Relaxed structures from a DFT study of an adlayer of chd on Rh(111)

They can include metastable forms and reference structures, such as a clean host or a free molecule. Learned potentials proposed many of the starting structures, and made any amorphous part.

A slab (C24H32Rh100), relaxed in rev-vdW-DF2 with the first 50 atoms held:
156
Lattice="13.4753 0 0 -6.7377 11.67 0 0 0 25" pbc="T T F"
Rh 0 1.556 6
Rh 2.695 1.556 6
Rh 5.39 1.556 6
Rh 8.085 1.556 6
Rh 10.78 1.556 6
Rh -1.347 3.89 6
Rh 1.348 3.89 6
Rh 4.043 3.89 6
Rh 6.738 3.89 6
Rh 9.433 3.89 6
Rh -2.695 6.224 6
Rh 0 6.224 6
Rh 2.695 6.224 6
Rh 5.39 6.224 6
Rh 8.085 6.224 6
Rh -4.043 8.558 6
Rh -1.347 8.558 6
Rh 1.348 8.558 6
Rh 4.043 8.558 6
Rh 6.738 8.558 6
Rh -5.39 10.892 6
Rh -2.695 10.892 6
Rh 0 10.892 6
Rh 2.695 10.892 6
Rh 5.39 10.892 6
Rh 1.348 0.778 8.2
Rh 4.043 0.778 8.2
Rh 6.738 0.778 8.2
Rh 9.433 0.778 8.2
Rh 12.128 0.778 8.2
Rh 0 3.112 8.2
Rh 2.695 3.112 8.2
Rh 5.39 3.112 8.2
Rh 8.085 3.112 8.2
Rh 10.78 3.112 8.2
Rh -1.347 5.446 8.2
Rh 1.348 5.446 8.2
Rh 4.043 5.446 8.2
Rh 6.738 5.446 8.2
Rh 9.433 5.446 8.2
Rh -2.695 7.78 8.2
Rh 0 7.78 8.2
Rh 2.695 7.78 8.2
Rh 5.39 7.78 8.2
Rh 8.085 7.78 8.2
Rh -4.043 10.114 8.2
Rh -1.347 10.114 8.2
Rh 1.348 10.114 8.2
Rh 4.043 10.114 8.2
Rh 6.738 10.114 8.2
Rh 6.739 6.996 10.35
Rh -5.391 9.34 10.325
Rh 5.372 9.338 10.348
Rh 10.773 0.005 10.389
Rh 13.462 0.002 10.363
Rh 1.349 2.335 10.374
Rh 4.06 2.326 10.366
Rh 6.75 2.331 10.383
Rh 9.434 2.336 10.389
Rh 12.103 2.326 10.39
Rh -0.006 4.674 10.376
Rh 2.697 4.685 10.387
Rh 5.403 4.655 10.351
Rh 8.091 4.67 10.393
Rh 10.767 4.662 10.37
Rh -1.343 7.003 10.366
Rh 1.352 6.998 10.389
Rh 4.039 6.993 10.369
Rh 9.418 6.989 10.375
Rh -2.688 9.339 10.363
Rh 0.012 9.34 10.379
Rh 2.68 9.343 10.382
Rh -4.017 11.662 10.376
Rh -1.342 11.669 10.393
Rh 1.352 11.667 10.382
Rh 0.014 1.557 12.522
Rh 2.694 1.562 12.518
Rh 8.097 1.561 12.492
Rh -1.357 3.91 12.527
Rh 1.342 3.875 12.527
Rh 4.066 3.869 12.51
Rh -2.699 6.232 12.515
Rh 5.386 6.226 12.494
Rh 4.06 8.528 12.482
Rh -4.059 8.586 12.491
Rh -1.374 8.551 12.491
Rh 6.744 8.582 12.478
Rh -5.404 10.886 12.499
Rh 5.422 1.579 12.648
Rh 6.764 3.911 12.623
Rh -0.039 6.227 12.644
Rh 1.324 8.52 12.621
Rh 5.406 10.841 12.601
Rh -0.006 10.911 12.606
Rh 2.737 10.863 12.628
Rh 10.805 1.57 12.74
Rh 9.432 3.904 12.684
Rh 2.73 6.185 12.725
Rh 8.077 6.305 12.689
Rh -2.732 10.878 12.726
H -0.106 1.416 14.587
H 2.808 1.386 14.631
H 1.448 4.016 14.606
C 7.371 4.37 14.622
H -3.035 6.501 14.64
C 1.215 7.769 14.633
C 4.946 10.503 14.632
C 3.531 10.955 14.63
C -0.59 11.337 14.623
C 10.094 0.722 14.739
C 5.884 1.131 14.667
C 8.788 3.922 14.721
C 7.19 5.816 14.655
C 0.093 6.793 14.676
C 2.546 7.175 14.717
C -1.782 10.499 14.707
C 2.744 5.765 14.838
H 6.17 6.203 14.808
C 8.286 6.722 14.794
H 5.039 9.421 14.828
C -3.093 11.051 14.844
C 11.202 1.619 14.853
H 6.803 1.689 14.909
H -0.862 7.284 14.922
H 3.389 7.842 14.931
H -1.641 9.429 14.909
H 9.09 1.073 14.993
H 8.829 2.873 15.031
H 8.026 7.769 14.991
H 3.757 5.44 15.105
H -3.89 10.345 15.103
H 2.781 10.331 15.14
H 0.305 10.963 15.149
H 10.966 2.635 15.166
H 6.604 3.782 15.15
H 1.077 8.73 15.155
C 3.441 0.792 15.35
C 12.556 1.128 15.317
C 1.636 4.861 15.331
C 9.609 6.263 15.358
H -0.524 4.902 15.547
H 6.899 10.917 15.477
C 4.752 1.537 15.609
H 4.584 2.626 15.566
C 0.326 5.601 15.601
C 5.865 11.29 15.56
H 10.668 4.421 15.723
C 9.626 4.773 15.677
H -0.638 1.679 16.235
H 1.979 4.336 16.243
H 2.828 0.76 16.27
H -3.624 6.857 16.26
H 5.088 1.306 16.642
H 0.353 5.994 16.64
H 5.534 11.091 16.602
H 9.2 4.623 16.691

A slab (C30H40Rh100), relaxed in rev-vdW-DF2 with the first 50 atoms held:
170
Lattice="13.4753 0 0 -6.7377 11.67 0 0 0 25" pbc="T T F"
Rh 0 1.556 6
Rh 2.695 1.556 6
Rh 5.39 1.556 6
Rh 8.085 1.556 6
Rh 10.78 1.556 6
Rh -1.347 3.89 6
Rh 1.348 3.89 6
Rh 4.043 3.89 6
Rh 6.738 3.89 6
Rh 9.433 3.89 6
Rh -2.695 6.224 6
Rh 0 6.224 6
Rh 2.695 6.224 6
Rh 5.39 6.224 6
Rh 8.085 6.224 6
Rh -4.043 8.558 6
Rh -1.347 8.558 6
Rh 1.348 8.558 6
Rh 4.043 8.558 6
Rh 6.738 8.558 6
Rh -5.39 10.892 6
Rh -2.695 10.892 6
Rh 0 10.892 6
Rh 2.695 10.892 6
Rh 5.39 10.892 6
Rh 1.348 0.778 8.2
Rh 4.043 0.778 8.2
Rh 6.738 0.778 8.2
Rh 9.433 0.778 8.2
Rh 12.128 0.778 8.2
Rh 0 3.112 8.2
Rh 2.695 3.112 8.2
Rh 5.39 3.112 8.2
Rh 8.085 3.112 8.2
Rh 10.78 3.112 8.2
Rh -1.347 5.446 8.2
Rh 1.348 5.446 8.2
Rh 4.043 5.446 8.2
Rh 6.738 5.446 8.2
Rh 9.433 5.446 8.2
Rh -2.695 7.78 8.2
Rh 0 7.78 8.2
Rh 2.695 7.78 8.2
Rh 5.39 7.78 8.2
Rh 8.085 7.78 8.2
Rh -4.043 10.114 8.2
Rh -1.347 10.114 8.2
Rh 1.348 10.114 8.2
Rh 4.043 10.114 8.2
Rh 6.738 10.114 8.2
Rh 0 0.01 10.366
Rh 2.69 0.007 10.366
Rh 5.386 0.006 10.357
Rh 8.076 0.005 10.366
Rh -1.335 2.333 10.365
Rh 1.356 2.33 10.388
Rh 4.037 2.343 10.39
Rh 6.739 2.335 10.367
Rh 9.428 2.34 10.378
Rh -2.694 4.669 10.367
Rh 0.012 4.67 10.375
Rh 2.714 4.653 10.384
Rh 5.392 4.676 10.383
Rh 8.081 4.664 10.368
Rh -1.341 7.001 10.375
Rh 1.354 7 10.365
Rh 4.058 7.001 10.357
Rh 6.743 7.01 10.389
Rh 9.422 6.996 10.364
Rh -2.689 9.324 10.381
Rh -0.009 9.322 10.396
Rh 2.693 9.331 10.366
Rh 5.393 9.338 10.371
Rh 8.068 9.333 10.38
Rh 4.049 11.666 10.355
Rh 10.756 1.547 12.49
Rh -1.341 3.914 12.509
Rh 1.329 3.884 12.526
Rh 6.742 3.889 12.48
Rh -2.713 6.211 12.517
Rh 2.711 6.225 12.502
Rh -4.05 8.563 12.507
Rh 4.022 8.575 12.501
Rh -5.392 10.914 12.509
Rh -2.708 10.878 12.495
Rh 0.002 10.906 12.526
Rh 2.66 10.879 12.501
Rh 5.37 1.552 12.582
Rh 9.44 3.918 12.639
Rh 0.016 6.242 12.617
Rh 5.423 6.246 12.617
Rh 8.094 6.21 12.638
Rh 1.376 8.541 12.64
Rh 5.358 10.908 12.608
Rh 2.697 1.508 12.678
Rh -0.027 1.571 12.686
Rh 8.071 1.553 12.659
Rh 4.027 3.924 12.721
Rh -1.378 8.569 12.736
Rh 6.733 8.62 12.694
H 10.891 0.671 14.295
H 10.42 2.5 14.408
C 11.843 0.064 14.502
C 4.804 1.881 14.592
C 8.284 2.241 14.625
C 9.495 3.119 14.566
C 6.129 6.562 14.617
C 0.135 6.975 14.628
H -4.264 8.643 14.559
H -0.078 10.71 14.604
C -0.46 0.984 14.662
C 3.445 1.281 14.678
C 4.813 3.344 14.686
H 1.503 3.547 14.672
C 7.539 6.096 14.676
C -1.191 7.574 14.721
C 1.263 7.942 14.671
C 5.961 8.008 14.682
H 7.397 2.89 14.759
C 3.612 4.104 14.835
C 7.067 8.9 14.807
H 3.493 0.195 14.877
H 0.434 0.369 14.895
H 5.765 3.837 14.907
H 7.611 5.033 14.945
H -2.035 6.903 14.923
H 2.22 7.44 14.897
H 4.953 8.392 14.88
C -1.383 8.982 14.854
H 5.623 1.36 15.113
H 3.721 5.161 15.093
H 0.265 5.995 15.118
H -2.386 9.314 15.137
H 6.825 9.93 15.072
H 5.384 5.98 15.179
C 8.4 8.41 15.308
C -0.267 9.874 15.338
C 2.363 3.46 15.389
H 1.89 9.828 15.549
H 9.444 6.537 15.618
C 8.415 6.92 15.614
C 1.041 9.13 15.602
C 2.595 1.99 15.723
H 11.785 2.453 15.673
H 4.115 10.125 15.7
C 4.765 11.004 15.749
H 9.277 0.734 15.838
C 8.345 1.322 15.839
C -0.73 1.943 15.819
C 9.729 3.869 15.819
H 10.447 4.696 15.819
H 7.508 0.61 15.87
H 1.653 1.462 15.887
H 0.022 2.734 15.929
H -4.784 9 16.198
H 2.043 4.022 16.287
H -0.603 10.402 16.251
H 8.021 6.763 16.641
H 1.015 8.734 16.64
H 3.154 1.94 16.683
C 5.161 11.487 16.945
C 9.17 3.455 16.974
C 12.662 1.101 17.116
C 8.3 2.23 17.093
H 7.252 2.536 17.284
H 0.206 0.875 17.489
H 12.188 1.701 17.915
H 9.386 4.002 17.898
H 4.881 10.947 17.856
H 8.604 1.654 17.986

A slab (C30H40Rh100), relaxed in rev-vdW-DF2 with the first 50 atoms held:
170
Lattice="13.4753 0 0 -6.7377 11.67 0 0 0 25" pbc="T T F"
Rh 0 1.556 6
Rh 2.695 1.556 6
Rh 5.39 1.556 6
Rh 8.085 1.556 6
Rh 10.78 1.556 6
Rh -1.347 3.89 6
Rh 1.348 3.89 6
Rh 4.043 3.89 6
Rh 6.738 3.89 6
Rh 9.433 3.89 6
Rh -2.695 6.224 6
Rh 0 6.224 6
Rh 2.695 6.224 6
Rh 5.39 6.224 6
Rh 8.085 6.224 6
Rh -4.043 8.558 6
Rh -1.347 8.558 6
Rh 1.348 8.558 6
Rh 4.043 8.558 6
Rh 6.738 8.558 6
Rh -5.39 10.892 6
Rh -2.695 10.892 6
Rh 0 10.892 6
Rh 2.695 10.892 6
Rh 5.39 10.892 6
Rh 1.348 0.778 8.2
Rh 4.043 0.778 8.2
Rh 6.738 0.778 8.2
Rh 9.433 0.778 8.2
Rh 12.128 0.778 8.2
Rh 0 3.112 8.2
Rh 2.695 3.112 8.2
Rh 5.39 3.112 8.2
Rh 8.085 3.112 8.2
Rh 10.78 3.112 8.2
Rh -1.347 5.446 8.2
Rh 1.348 5.446 8.2
Rh 4.043 5.446 8.2
Rh 6.738 5.446 8.2
Rh 9.433 5.446 8.2
Rh -2.695 7.78 8.2
Rh 0 7.78 8.2
Rh 2.695 7.78 8.2
Rh 5.39 7.78 8.2
Rh 8.085 7.78 8.2
Rh -4.043 10.114 8.2
Rh -1.347 10.114 8.2
Rh 1.348 10.114 8.2
Rh 4.043 10.114 8.2
Rh 6.738 10.114 8.2
Rh 4.046 11.66 10.348
Rh -0.001 0.005 10.365
Rh 2.691 0.004 10.364
Rh 5.386 0.009 10.351
Rh 8.07 0.001 10.366
Rh -1.339 2.329 10.362
Rh 1.358 2.322 10.383
Rh 4.035 2.344 10.388
Rh 6.737 2.336 10.364
Rh 9.428 2.338 10.378
Rh 0.007 4.663 10.359
Rh 2.714 4.656 10.386
Rh 5.392 4.677 10.384
Rh 8.082 4.663 10.373
Rh 10.776 4.668 10.372
Rh -1.348 7.021 10.401
Rh 1.351 7.011 10.373
Rh 4.057 6.999 10.356
Rh 6.743 7.01 10.39
Rh 9.422 6.995 10.364
Rh -2.688 9.324 10.375
Rh 0.002 9.33 10.381
Rh 2.686 9.326 10.378
Rh 5.392 9.334 10.371
Rh 8.07 9.331 10.384
Rh 10.756 1.545 12.485
Rh -1.348 3.9 12.512
Rh 1.329 3.87 12.52
Rh 6.74 3.889 12.48
Rh -2.703 6.219 12.533
Rh 0.004 6.19 12.519
Rh 2.714 6.225 12.506
Rh -4.033 8.557 12.514
Rh 4.028 8.569 12.501
Rh -5.392 10.912 12.508
Rh -2.719 10.872 12.49
Rh -0.014 10.914 12.511
Rh 2.67 10.887 12.492
Rh 8.066 1.548 12.639
Rh 5.365 1.554 12.575
Rh 5.424 6.243 12.619
Rh 8.098 6.209 12.632
Rh 5.356 10.906 12.604
Rh 2.694 1.503 12.676
Rh -0.028 1.567 12.683
Rh 4.021 3.923 12.723
Rh 9.435 3.911 12.662
Rh 6.734 8.619 12.693
Rh 1.375 8.524 12.755
Rh -1.353 8.569 12.798
H 10.878 0.7 14.277
H 10.377 2.502 14.448
C 11.824 0.078 14.486
H 0.405 5.956 14.461
C 4.802 1.872 14.586
C 8.242 2.198 14.613
C 9.44 3.096 14.596
C 6.136 6.558 14.621
H -4.296 8.72 14.562
C -0.474 0.988 14.659
C 3.445 1.268 14.672
C 4.808 3.335 14.685
H 1.499 3.532 14.689
C 7.55 6.107 14.671
C 5.948 8 14.681
C 0.914 9.231 14.74
C -0.525 9.489 14.676
H 7.348 2.834 14.756
C 3.606 4.09 14.839
C 1.398 7.894 14.845
C 7.04 8.907 14.809
H -0.855 10.525 14.834
H 3.495 0.18 14.865
H 0.414 0.366 14.898
H 5.76 3.829 14.906
H 7.632 5.047 14.945
C -1.452 8.424 14.925
H 4.935 8.374 14.874
H 1.566 10.071 14.994
H 5.621 1.354 15.111
H 3.714 5.148 15.098
H 6.784 9.934 15.071
H 5.398 5.964 15.18
H 2.443 7.774 15.152
H -2.452 8.731 15.241
C 0.473 6.765 15.252
C 8.38 8.438 15.306
C 2.363 3.439 15.398
H -1.634 6.352 15.514
H 9.483 6.591 15.524
C 8.443 6.942 15.583
C -0.941 7.199 15.648
C 2.595 1.968 15.723
H 11.78 2.472 15.663
H 4.058 10.149 15.668
C 4.72 11.021 15.728
H 7.467 0.511 15.789
H 9.236 0.669 15.794
C 8.294 1.241 15.797
C -0.744 1.946 15.818
H 1.653 1.44 15.884
H 0.02 2.724 15.939
C 9.617 3.826 15.871
H 10.297 4.683 15.911
H 0.941 6.207 16.084
H -4.821 9.018 16.209
H 2.051 3.992 16.305
H 8.105 6.755 16.624
H 3.156 1.91 16.682
H -0.951 7.447 16.73
C 5.11 11.495 16.928
C 9.049 3.362 17.003
C 12.626 1.1 17.11
C 8.217 2.107 17.079
H 7.16 2.377 17.274
H 0.163 0.86 17.491
H 4.817 10.956 17.836
H 12.15 1.701 17.908
H 9.228 3.893 17.945
H 8.534 1.513 17.956

A slab (C30H40Rh100), relaxed in rev-vdW-DF2 with the first 50 atoms held:
170
Lattice="13.4753 0 0 -6.7377 11.67 0 0 0 25" pbc="T T F"
Rh 0 1.556 6
Rh 2.695 1.556 6
Rh 5.39 1.556 6
Rh 8.085 1.556 6
Rh 10.78 1.556 6
Rh -1.347 3.89 6
Rh 1.348 3.89 6
Rh 4.043 3.89 6
Rh 6.738 3.89 6
Rh 9.433 3.89 6
Rh -2.695 6.224 6
Rh 0 6.224 6
Rh 2.695 6.224 6
Rh 5.39 6.224 6
Rh 8.085 6.224 6
Rh -4.043 8.558 6
Rh -1.347 8.558 6
Rh 1.348 8.558 6
Rh 4.043 8.558 6
Rh 6.738 8.558 6
Rh -5.39 10.892 6
Rh -2.695 10.892 6
Rh 0 10.892 6
Rh 2.695 10.892 6
Rh 5.39 10.892 6
Rh 1.348 0.778 8.2
Rh 4.043 0.778 8.2
Rh 6.738 0.778 8.2
Rh 9.433 0.778 8.2
Rh 12.128 0.778 8.2
Rh 0 3.112 8.2
Rh 2.695 3.112 8.2
Rh 5.39 3.112 8.2
Rh 8.085 3.112 8.2
Rh 10.78 3.112 8.2
Rh -1.347 5.446 8.2
Rh 1.348 5.446 8.2
Rh 4.043 5.446 8.2
Rh 6.738 5.446 8.2
Rh 9.433 5.446 8.2
Rh -2.695 7.78 8.2
Rh 0 7.78 8.2
Rh 2.695 7.78 8.2
Rh 5.39 7.78 8.2
Rh 8.085 7.78 8.2
Rh -4.043 10.114 8.2
Rh -1.347 10.114 8.2
Rh 1.348 10.114 8.2
Rh 4.043 10.114 8.2
Rh 6.738 10.114 8.2
Rh 0.002 0.01 10.367
Rh 2.689 0.011 10.364
Rh 5.389 0.011 10.35
Rh 8.086 0.008 10.351
Rh -1.329 2.332 10.362
Rh 1.365 2.339 10.391
Rh 6.741 2.342 10.359
Rh 9.432 2.341 10.373
Rh 4.035 2.353 10.391
Rh 0.014 4.67 10.378
Rh 2.716 4.667 10.422
Rh 5.385 4.683 10.39
Rh 8.078 4.661 10.372
Rh 10.778 4.66 10.36
Rh -1.33 6.986 10.377
Rh 1.351 6.992 10.394
Rh 4.043 6.992 10.391
Rh 6.734 7.005 10.396
Rh 9.421 6.991 10.366
Rh -2.694 9.329 10.365
Rh 0.009 9.331 10.361
Rh 2.7 9.327 10.355
Rh 5.394 9.33 10.373
Rh 8.065 9.329 10.377
Rh 4.055 11.665 10.355
Rh 5.384 1.541 12.536
Rh 10.767 1.549 12.484
Rh -1.352 3.895 12.506
Rh 1.331 3.864 12.526
Rh 6.739 3.888 12.481
Rh -2.717 6.209 12.512
Rh -4.033 8.56 12.514
Rh -1.357 8.565 12.513
Rh 4.039 8.591 12.494
Rh -5.387 10.904 12.508
Rh -2.7 10.86 12.504
Rh 0 10.899 12.504
Rh 2.668 10.899 12.494
Rh 8.076 1.542 12.629
Rh 5.423 6.238 12.637
Rh 8.097 6.199 12.625
Rh 1.359 8.608 12.605
Rh 5.366 10.904 12.617
Rh 2.709 1.492 12.683
Rh -0.015 1.563 12.685
Rh 9.436 3.903 12.661
Rh -0.049 6.217 12.735
Rh 2.665 6.285 12.653
Rh 6.745 8.611 12.704
Rh 4.019 3.912 12.754
H 10.947 0.644 14.327
H 10.454 2.454 14.406
C 11.893 0.041 14.528
H -1.373 8.589 14.522
C 3.568 1.093 14.633
C 4.921 1.709 14.56
C 8.319 2.135 14.611
C 9.508 3.043 14.572
C 6.19 6.548 14.635
C 1.997 6.89 14.646
H -4.161 8.656 14.555
C -0.406 0.96 14.663
C 4.925 3.164 14.683
C 7.595 6.071 14.67
C 6.034 7.995 14.705
C 1.718 8.347 14.658
H 7.429 2.761 14.794
H 1.659 3.266 14.75
C 0.812 6.043 14.75
C -0.509 6.577 14.825
C 7.15 8.879 14.807
H -3.1 11.664 14.77
H 0.491 0.344 14.88
H 5.875 3.668 14.891
C 3.728 3.9 14.899
H 7.665 5.008 14.94
H 5.035 8.385 14.926
H 2.615 8.939 14.897
H 5.748 1.172 15.046
H 0.949 4.998 15.018
H -1.296 5.868 15.106
H 6.916 9.91 15.08
H 3.855 4.932 15.227
H 5.443 5.961 15.19
H 2.892 6.554 15.191
C -0.742 8.004 15.261
C 8.491 8.387 15.285
C 2.509 3.206 15.469
H 9.555 6.514 15.483
C 0.55 8.77 15.541
H 0.379 9.855 15.451
C 8.524 6.889 15.563
H 9.353 0.584 15.734
C 2.755 1.73 15.75
H 11.879 2.457 15.682
H 7.59 0.419 15.767
C 8.412 1.154 15.772
C -0.645 1.924 15.822
H 4.194 10.103 15.757
C 4.844 10.984 15.784
H 1.813 1.199 15.92
H 0.129 2.695 15.921
C 9.707 3.758 15.853
H 10.37 4.627 15.893
H -1.393 7.999 16.157
H -4.696 8.959 16.188
H 2.191 3.733 16.388
H 8.203 6.713 16.611
H 0.849 8.58 16.595
H 3.348 1.634 16.685
C 9.17 3.269 16.991
C 5.253 11.475 16.971
C 12.749 1.094 17.127
C 8.363 1.998 17.07
H 7.309 2.248 17.305
H 0.293 0.876 17.502
H 8.719 1.396 17.927
H 12.272 1.7 17.92
H 9.358 3.792 17.935
H 4.986 10.941 17.89

A slab (C30H40Rh100), relaxed in rev-vdW-DF2 with the first 50 atoms held:
170
Lattice="13.4753 0 0 -6.7377 11.67 0 0 0 25" pbc="T T F"
Rh 0 1.556 6
Rh 2.695 1.556 6
Rh 5.39 1.556 6
Rh 8.085 1.556 6
Rh 10.78 1.556 6
Rh -1.347 3.89 6
Rh 1.348 3.89 6
Rh 4.043 3.89 6
Rh 6.738 3.89 6
Rh 9.433 3.89 6
Rh -2.695 6.224 6
Rh 0 6.224 6
Rh 2.695 6.224 6
Rh 5.39 6.224 6
Rh 8.085 6.224 6
Rh -4.043 8.558 6
Rh -1.347 8.558 6
Rh 1.348 8.558 6
Rh 4.043 8.558 6
Rh 6.738 8.558 6
Rh -5.39 10.892 6
Rh -2.695 10.892 6
Rh 0 10.892 6
Rh 2.695 10.892 6
Rh 5.39 10.892 6
Rh 1.348 0.778 8.2
Rh 4.043 0.778 8.2
Rh 6.738 0.778 8.2
Rh 9.433 0.778 8.2
Rh 12.128 0.778 8.2
Rh 0 3.112 8.2
Rh 2.695 3.112 8.2
Rh 5.39 3.112 8.2
Rh 8.085 3.112 8.2
Rh 10.78 3.112 8.2
Rh -1.347 5.446 8.2
Rh 1.348 5.446 8.2
Rh 4.043 5.446 8.2
Rh 6.738 5.446 8.2
Rh 9.433 5.446 8.2
Rh -2.695 7.78 8.2
Rh 0 7.78 8.2
Rh 2.695 7.78 8.2
Rh 5.39 7.78 8.2
Rh 8.085 7.78 8.2
Rh -4.043 10.114 8.2
Rh -1.347 10.114 8.2
Rh 1.348 10.114 8.2
Rh 4.043 10.114 8.2
Rh 6.738 10.114 8.2
Rh 0.004 -0.001 10.364
Rh 2.697 0.007 10.374
Rh 5.389 0.01 10.366
Rh 8.083 0.009 10.372
Rh 10.78 0.002 10.365
Rh 1.359 2.328 10.367
Rh 4.047 2.338 10.386
Rh 6.743 2.341 10.373
Rh 9.435 2.336 10.384
Rh 12.125 2.328 10.374
Rh -0.001 4.664 10.385
Rh 2.709 4.655 10.363
Rh 5.399 4.674 10.388
Rh 8.084 4.668 10.383
Rh 10.761 4.659 10.385
Rh -1.345 6.996 10.374
Rh 1.349 6.998 10.366
Rh 4.058 6.991 10.361
Rh 6.74 7.007 10.383
Rh 9.427 7.002 10.362
Rh -2.682 9.329 10.376
Rh -0.007 9.32 10.395
Rh 2.685 9.33 10.359
Rh 5.384 9.348 10.351
Rh -5.387 9.351 10.362
Rh 0.006 1.556 12.51
Rh -1.341 3.898 12.523
Rh 1.333 3.889 12.515
Rh 6.739 3.899 12.491
Rh -2.721 6.231 12.514
Rh 2.707 6.222 12.494
Rh 4.023 8.54 12.498
Rh -4.055 8.561 12.507
Rh 6.729 8.572 12.493
Rh 2.7 10.845 12.496
Rh -2.704 10.878 12.497
Rh 0.007 10.899 12.529
Rh 2.708 1.519 12.648
Rh 8.121 1.528 12.611
Rh 10.799 1.496 12.598
Rh 5.382 1.555 12.604
Rh 0.013 6.246 12.623
Rh 8.075 6.261 12.63
Rh 1.37 8.541 12.642
Rh 5.386 10.851 12.627
Rh 4.032 3.919 12.679
Rh 9.448 3.901 12.718
Rh 5.385 6.235 12.709
Rh -1.384 8.571 12.731
Rh -5.374 10.9 12.655
H 6.504 9.212 14.392
C 6.136 10.283 14.495
C 10.255 1.211 14.616
C 8.853 1.687 14.613
C 4.751 1.954 14.604
H 1.397 3.622 14.589
H -1.48 3.756 14.59
C 7.467 6.27 14.623
C 0.127 6.999 14.633
H 5.819 7.707 14.626
H -0.146 10.739 14.605
C -6.085 11.077 14.638
H 0.436 0.5 14.665
C 3.392 1.355 14.658
C 8.707 3.124 14.716
C 4.748 3.414 14.674
C 3.526 4.155 14.75
C 6.012 6.624 14.719
C -1.208 7.581 14.72
C 1.241 7.981 14.68
H 10.299 0.13 14.803
C 9.83 4.003 14.829
H 7.531 5.196 14.841
C -1.425 8.987 14.85
H 3.459 0.277 14.855
H 5.68 3.93 14.926
H 3.618 5.221 14.941
H -2.045 6.9 14.918
H 2.206 7.498 14.914
H 7.711 3.489 14.974
H 8.095 1.076 15.129
H 9.61 5.027 15.124
H 0.269 6.024 15.129
H -2.444 9.293 15.115
H 5.559 1.441 15.153
C 2.269 3.532 15.3
C 11.166 3.49 15.311
C -0.323 9.899 15.338
H 12.207 1.6 15.5
C 11.177 1.984 15.557
H 9.364 6.873 15.576
C 0.996 9.17 15.605
H 4.368 9.637 15.607
H 1.841 9.876 15.555
C 2.477 2.067 15.655
C 8.274 6.987 15.696
H 8.077 8.068 15.669
H 1.513 1.56 15.774
C 5.273 10.253 15.754
C -5.314 10.669 15.843
H -4.249 10.893 15.926
H 4.944 11.271 15.995
C 5.492 6.251 16.06
H -2.028 4.036 16.232
H 1.946 4.111 16.187
H 4.416 6.219 16.26
H -0.666 10.423 16.251
H 10.824 1.797 16.595
H 2.976 2.015 16.646
H 0.972 8.775 16.643
C 6.099 9.718 16.946
C 7.551 10.083 16.891
C 7.821 6.38 17.047
H 6.014 8.618 16.994
C 6.335 6.133 17.11
H 8.366 5.431 17.222
H -5.323 9.823 17.77
H 8.11 7.043 17.884
H 5.66 10.08 17.894
H 5.914 5.93 18.101
